Relaxed point defects in MgHgSn2As4 (I-4)

Each is one defect in a periodic cell, named by the atoms that it adds and removes. Nearby atoms may have rearranged, and its site needn't be the most stable one. Unless it was free, the lattice is the bulk crystal's, which may come from another functional.

One interstitial H atom (As24HHg6Mg6Sn12, charge +1), loosely relaxed in r2SCAN+rVV10:
49
Lattice="3.0477 -9.1431 -5.9605 3.0477 9.1431 -5.9605 9.1431 -3.0477 5.9605" pbc="T T T"
Hg 6.073 -2.998 -8.914
Sn 9.144 -0.006 -8.904
Hg 6.084 3.027 -8.946
As 7.602 -4.551 -7.399
As 4.556 -1.524 -7.356
As 10.648 -1.509 -7.39
As 7.644 1.523 -7.413
As 4.571 4.552 -7.396
Mg 9.161 -3.076 -5.959
Sn 6.099 -6.109 -5.936
Mg 3.051 -3.073 -5.908
Sn 6.091 0.039 -5.942
Mg 9.141 3.011 -5.92
Mg 3.064 3.095 -5.895
Sn 6.097 6.09 -5.937
Mg 3.071 9.124 -5.937
As 7.608 -7.668 -4.481
As 4.587 -4.58 -4.468
As 7.513 -1.65 -4.537
As 13.712 -1.576 -4.478
As 4.56 1.535 -4.455
As 10.693 1.518 -4.466
As 7.627 4.549 -4.482
As 4.597 7.634 -4.467
As 10.667 -4.498 -4.394
Hg 9.445 -0.483 -3.302
Hg 9.124 -6.121 -2.974
Hg 2.997 -0.005 -2.967
Sn 6.019 3.136 -3.001
Sn 6.066 -3.101 -2.91
Sn 12.235 -3.044 -2.901
Sn 12.185 3.014 -2.903
H 8.443 1.108 -2.174
As 4.565 -1.542 -1.468
As 10.685 4.592 -1.463
As 10.692 -7.615 -1.447
As 7.598 -4.602 -1.429
As 1.498 1.533 -1.439
As 10.74 -1.571 -1.346
As 7.408 1.758 -1.223
Sn 9.178 -9.15 0.014
Sn 9.134 -3.104 0.05
Mg 6.056 -0.107 0.067
Sn 9.196 3.172 0.128
As 10.64 -4.648 1.511
As 7.666 -1.518 1.5
As 10.653 1.518 1.515
Hg 6.07 -3.009 2.986
Sn 9.145 0.009 3.024

One interstitial H atom (As24HHg6Mg6Sn12, charge -1), loosely relaxed in r2SCAN+rVV10:
49
Lattice="3.0477 -9.1431 -5.9605 3.0477 9.1431 -5.9605 9.1431 -3.0477 5.9605" pbc="T T T"
Mg 6.082 0.015 -11.876
Hg 6.004 -3.028 -8.866
As 7.588 1.568 -7.513
As 7.625 -4.583 -7.429
As 4.474 -1.494 -7.368
As 10.619 -1.477 -7.401
As 4.499 4.52 -7.429
Mg 9.154 -3.08 -5.971
Sn 6.107 0.026 -5.998
Mg 9.094 3.041 -5.982
Sn 6.122 -6.07 -5.878
Mg 3.134 -3.164 -5.856
Sn 5.972 6.067 -5.92
As 7.689 -7.775 -4.621
As 7.646 -1.512 -4.577
As 10.68 -4.553 -4.477
As 13.708 -1.504 -4.455
As 4.588 1.539 -4.492
As 10.721 1.617 -4.529
As 7.579 4.558 -4.501
As 4.859 -4.374 -4.363
As 4.52 7.638 -4.42
Hg 3.118 -5.881 -3.153
Hg 9.07 -6.169 -3.066
Hg 9.152 0.08 -3.103
Sn 6.102 -9.107 -2.996
Sn 12.163 -3.016 -2.951
Hg 2.907 0.095 -3.02
Sn 6.083 3.057 -2.969
Hg 9.083 6.094 -2.93
Sn 6.347 -2.661 -2.597
As 10.689 -7.577 -1.462
As 7.619 -4.628 -1.457
H 7.259 -1.533 -1.477
As 10.606 -1.529 -1.487
As 7.61 1.547 -1.486
As 4.323 -1.479 -1.414
As 1.48 1.587 -1.401
As 10.679 4.576 -1.437
Mg 6.235 -0.252 -0.178
Sn 9.163 -9.122 0
Sn 9.141 -3.112 0.016
Mg 12.142 -0.06 0.002
Sn 9.14 3.039 0.018
As 10.697 -4.641 1.463
As 7.659 -1.572 1.543
As 10.649 1.476 1.483
Sn 9.153 -6.069 3.017
Sn 9.119 0.006 3.023

One Mg vacancy (As32Hg8Mg7Sn16), relaxed in r2SCAN+rVV10:
63
Lattice="-12.1908 0 0 0 -12.1908 0 18.2863 18.2863 11.9211" pbc="T T T"
Mg -6.095 -12.191 -0.001
Sn -2.994 -9.193 0.02
Mg 0 -6.095 0.01
Sn -9.197 -2.998 0.02
As 1.393 -1.275 1.216
As -1.393 1.275 1.216
As -4.539 -7.618 1.467
As 1.523 -7.622 1.49
As -7.652 -4.573 1.467
As -1.523 -4.569 1.49
As -4.549 -1.501 1.484
As -7.642 1.501 1.484
Hg 0.12 -2.907 2.829
Hg -0.12 2.907 2.829
Sn -2.985 0.043 2.93
Sn 2.985 -0.043 2.93
Sn -3.032 -6.099 2.988
Sn 3.032 -6.092 2.988
Hg -6.098 -3.041 2.98
Hg -6.093 3.041 2.98
As -1.52 -1.525 4.45
As 1.52 1.525 4.45
As -4.557 -4.586 4.492
As 1.509 -4.54 4.457
As 4.529 -1.516 4.483
As -4.529 1.516 4.483
As -1.509 4.54 4.457
As 4.557 4.586 4.492
Mg -3.029 -3.043 5.949
Sn 0 0 5.939
Mg 3.029 3.043 5.949
Sn 6.095 0 5.958
Mg 9.136 3.074 5.978
Sn 0 6.095 5.961
Sn 6.095 6.095 5.992
Mg 3.055 9.117 5.978
As 10.678 1.541 7.434
As 4.585 1.563 7.439
As 1.513 10.65 7.434
As 7.606 10.628 7.439
As 1.554 4.584 7.466
As 7.623 4.58 7.484
As 4.567 7.611 7.484
As 10.637 7.607 7.466
Sn 12.193 3.064 8.939
Sn 12.189 9.127 8.939
Hg 3.052 12.196 8.944
Hg 9.139 12.186 8.944
Sn 6.054 3.109 8.994
Sn 6.137 9.082 8.994
Hg 3.175 5.968 9.105
Hg 9.016 6.223 9.105
As 10.663 4.571 10.44
As 13.718 7.62 10.44
As 4.596 10.648 10.442
As 7.595 13.734 10.442
As 10.664 10.63 10.458
As 13.717 13.751 10.458
As 4.823 4.703 10.704
As 7.368 7.488 10.704
Sn 9.086 9.088 11.908
Mg 12.191 12.191 11.919
Sn 15.296 15.293 11.908
